Relaxed structures: Fddd TiSi2(010) on Pnma ScAlO3(110)

2 cells of TiSi2(010) on 1 of ScAlO3(110), with [100] along [001]; the film is strained by +4.4% and +3.1% in the plane and −1.0% along its normal. The learned potential PET-MAD placed the film on the substrate, for up to three pairs of terminations. DFT then relaxed up to 6 Å on each side of the interface, with the rest of the substrate held and the rest of the film rigid, and the same atoms of each slab alone.

The interface (18 Al, 54 O, 18 Sc, 24 Si and 12 Ti atoms), relaxed in r2SCAN+rVV10:
126
Lattice="4.9255 0 0 0 8.8816 0 0 0 44.8" pbc="T T F"
O 2.222 8.846 6.786
Sc 2.658 1.879 6.97
O 4.632 1.795 7.132
O 3.269 3.928 7.404
Al 4.838 3.369 8.126
Al 2.444 7.834 8.156
O 1.549 2.369 8.621
O 0.601 4.911 8.759
Sc 0.146 0.689 8.854
O 3.297 6.521 8.963
O 0.899 7.657 9.025
O 3.107 0.279 9.245
Sc 2.523 4.582 9.18
O 4.035 2.71 9.625
Al 4.898 6.27 9.934
Al 2.482 1.861 10.207
O 0.993 0.883 10.713
Sc 2.352 7.919 10.917
O 1.874 3.455 10.964
O 3.973 5.014 11.071
O 1.473 6.071 11.154
O 4.327 7.622 11.309
Sc 4.834 3.153 11.495
O 3.418 1.281 11.687
Al 4.923 0.325 12.215
Al 2.46 4.788 12.16
O 1.522 8.266 12.77
Sc 0.104 6.443 12.963
O 0.585 1.919 13.076
O 3.404 3.487 13.235
O 0.941 4.528 13.281
O 3.048 6.096 13.44
Sc 2.567 1.573 13.553
O 3.984 8.63 13.747
Al 0 3.24 14.314
Al 2.463 7.68 14.314
O 0.941 6.73 14.882
Sc 2.359 4.907 15.075
O 1.878 0.383 15.188
O 3.984 1.951 15.348
O 1.522 2.992 15.393
O 4.34 4.56 15.552
Sc 4.822 0.036 15.666
O 3.404 7.094 15.859
Al 2.463 1.703 16.427
Al 0 6.144 16.427
O 1.522 5.194 16.994
Sc 0.104 3.37 17.188
O 0.585 7.729 17.301
O 3.404 0.415 17.46
O 0.941 1.456 17.505
O 3.048 3.023 17.665
Sc 2.567 7.382 17.778
O 3.984 5.558 17.971
Al 0 0.167 18.539
Al 2.463 4.608 18.539
O 0.941 3.658 19.107
Sc 2.359 1.834 19.3
O 1.878 6.193 19.413
O 3.984 7.76 19.572
O 1.522 8.802 19.618
O 4.34 1.488 19.777
Sc 4.822 5.846 19.89
O 3.404 4.022 20.083
Al 4.922 3.078 20.648
Al 2.465 7.503 20.654
O 1.496 2.105 21.204
Sc 0.105 0.265 21.379
O 0.592 4.656 21.53
O 3.441 6.238 21.685
O 0.957 7.268 21.743
O 3.055 8.834 21.865
Sc 2.569 4.366 21.991
O 3.942 2.49 22.169
Al 2.445 1.531 22.697
Al 0.035 5.978 22.879
O 0.954 0.597 23.305
Sc 2.437 7.626 23.512
O 1.823 3.114 23.662
O 3.992 4.65 23.762
O 1.666 5.719 23.767
Sc 4.748 2.749 24.049
O 4.344 7.314 24.025
O 3.423 0.92 24.248
Al 2.49 4.448 24.774
Al 0.037 8.831 24.752
O 1.665 8.141 25.497
O 0.478 1.687 25.72
O 3.372 3.15 25.745
Sc 2.397 1.327 25.983
Si 0.942 5.055 26.936
Ti 4.603 2.924 27.339
Ti 1.817 7.375 27.28
Si 4.27 8.539 27.27
Si 3.277 5.103 28.045
Si 0.918 0.86 28.506
Si 2.171 2.953 28.644
Si 4.318 7.044 28.972
Ti 3.284 0.618 29.489
Ti 0.81 5.028 29.549
Si 4.488 2.871 30.223
Si 1.973 7.268 30.268
Si 3.255 5.058 30.808
Si 0.775 0.599 30.878
Ti 2.022 2.841 31.471
Ti 4.47 7.274 31.552
Si 3.243 0.607 32.294
Si 0.78 5.048 32.294
Si 4.477 2.827 32.888
Si 2.014 7.268 32.888
Ti 0.781 0.609 33.624
Ti 3.244 5.05 33.624
Si 2.012 2.823 34.299
Si 4.475 7.264 34.299
Si 3.265 0.598 34.854
Si 0.802 5.039 34.854
Ti 4.47 2.838 35.618
Ti 2.007 7.279 35.618
Si 0.771 0.592 36.436
Si 3.234 5.033 36.436
Si 2.098 2.87 36.776
Si 4.561 7.311 36.776
Ti 3.241 0.564 37.551
Ti 0.778 5.005 37.551
Si 0.21 2.348 38.142
Si 2.673 6.789 38.142

The strained slab of Fddd TiSi2(010) alone (24 Si and 12 Ti atoms), relaxed in r2SCAN+rVV10:
36
Lattice="4.9255 0 0 0 8.8816 0 0 0 25.6" pbc="T T F"
Si 3.626 0.14 7.197
Si 1.139 4.596 7.197
Ti 4.393 2.685 7.787
Ti 1.929 7.124 7.787
Si 0.809 0.555 8.427
Si 3.271 4.993 8.418
Si 1.913 2.791 8.864
Si 4.373 7.226 8.869
Ti 3.169 0.579 9.752
Ti 0.707 5.021 9.755
Si 4.442 2.773 10.48
Si 1.98 7.213 10.482
Si 0.733 0.569 11.022
Si 3.196 5.01 11.021
Ti 1.956 2.799 11.706
Ti 4.418 7.239 11.707
Si 3.183 0.574 12.501
Si 0.721 5.015 12.501
Si 4.418 2.794 13.096
Si 1.955 7.235 13.096
Ti 0.722 0.576 13.831
Ti 3.184 5.017 13.831
Si 1.952 2.79 14.507
Si 4.415 7.231 14.507
Si 3.205 0.565 15.061
Si 0.742 5.006 15.061
Ti 4.41 2.805 15.826
Ti 1.947 7.246 15.826
Si 0.712 0.559 16.643
Si 3.175 5 16.643
Si 2.039 2.837 16.984
Si 4.501 7.278 16.984
Ti 3.181 0.531 17.758
Ti 0.718 4.972 17.758
Si 0.151 2.315 18.35
Si 2.614 6.756 18.35

The interface (18 Al, 54 O, 18 Sc, 24 Si and 12 Ti atoms), relaxed in r2SCAN+rVV10:
126
Lattice="4.9255 0 0 0 8.8816 0 0 0 44.8" pbc="T T F"
O 1.853 6.829 6.694
O 4.201 8.263 7.137
Sc 0.083 6.394 7.188
O 3.869 4.434 7.284
Al 2.651 7.757 7.946
Al 0.103 3.493 8.179
O 1.282 2.21 8.29
Sc 0.035 0.516 8.666
O 0.82 5.021 8.796
O 3.518 6.539 9.005
O 2.977 0.311 9.138
Sc 2.766 4.671 9.102
O 1.039 7.615 9.06
O 3.895 2.799 9.395
Al 2.361 1.868 9.959
Al 0.09 6.303 10.071
O 0.885 0.933 10.603
O 1.83 3.464 10.798
Sc 2.368 8.005 10.823
O 4.013 4.973 11.015
O 1.533 6.104 11.177
O 4.342 7.624 11.27
Sc 4.799 3.058 11.386
O 3.37 1.282 11.561
Al 4.916 0.327 12.139
Al 2.453 4.769 12.095
O 1.522 8.266 12.7
Sc 0.104 6.443 12.893
O 0.585 1.919 13.006
O 3.404 3.487 13.165
O 0.941 4.528 13.211
O 3.048 6.096 13.37
Sc 2.567 1.573 13.483
O 3.984 8.63 13.677
Al 0 3.24 14.244
Al 2.463 7.68 14.244
O 0.941 6.73 14.812
Sc 2.359 4.907 15.005
O 1.878 0.383 15.118
O 3.984 1.951 15.278
O 1.522 2.992 15.323
O 4.34 4.56 15.482
Sc 4.822 0.036 15.595
O 3.404 7.094 15.789
Al 2.463 1.703 16.357
Al 0 6.144 16.357
O 1.522 5.194 16.924
Sc 0.104 3.37 17.117
O 0.585 7.729 17.231
O 3.404 0.415 17.39
O 0.941 1.456 17.435
O 3.048 3.023 17.595
Sc 2.567 7.382 17.708
O 3.984 5.558 17.901
Al 0 0.167 18.469
Al 2.463 4.608 18.469
O 0.941 3.658 19.037
Sc 2.359 1.834 19.23
O 1.878 6.193 19.343
O 3.984 7.76 19.502
O 1.522 8.802 19.548
O 4.34 1.488 19.707
Sc 4.822 5.846 19.82
O 3.404 4.022 20.013
Al 0.011 3.076 20.586
Al 2.459 7.515 20.594
O 1.542 2.125 21.151
Sc 0.097 0.338 21.35
O 0.599 4.672 21.453
O 3.401 6.2 21.574
O 0.918 7.307 21.701
O 3.047 8.822 21.833
Sc 2.584 4.283 21.888
O 4.018 2.485 22.12
Al 2.513 1.538 22.716
Al 4.878 5.98 22.665
O 0.954 0.626 23.319
Sc 2.281 7.732 23.523
O 1.884 3.087 23.565
O 3.906 4.637 23.674
O 1.5 5.778 23.752
O 4.21 7.274 23.975
Sc 4.841 2.756 24.134
O 3.457 0.992 24.209
Al 2.291 4.428 24.693
Al 4.839 8.876 24.733
O 1.302 7.888 25.39
Sc 0.143 6.024 25.46
O 0.746 4.079 25.637
O 3.197 5.033 26.099
Si 4.848 1.41 26.931
Si 3.16 6.343 27.259
Ti 1.749 8.367 27.359
Ti 4.38 3.902 27.514
Si 2.863 1.805 28.186
Si 0.553 6.2 28.26
Si 4.268 8.368 28.727
Si 1.805 3.971 28.852
Ti 0.582 1.703 29.475
Ti 3.042 6.131 29.66
Si 4.286 3.897 30.291
Si 1.776 8.376 30.299
Si 3.027 1.695 30.796
Si 0.567 6.141 30.871
Ti 1.811 3.919 31.547
Ti 4.255 8.368 31.533
Si 0.567 1.707 32.319
Si 3.03 6.148 32.319
Si 4.264 3.928 32.914
Si 1.802 8.368 32.914
Ti 3.031 1.705 33.649
Ti 0.568 6.146 33.649
Si 1.799 3.932 34.325
Si 4.262 8.372 34.325
Si 0.589 1.716 34.879
Si 3.052 6.157 34.879
Ti 4.257 3.917 35.644
Ti 1.794 8.357 35.644
Si 3.021 1.722 36.461
Si 0.558 6.163 36.461
Si 1.885 3.885 36.802
Si 4.348 8.326 36.802
Ti 0.565 1.75 37.576
Ti 3.028 6.19 37.576
Si 4.923 4.407 38.167
Si 2.46 8.847 38.167
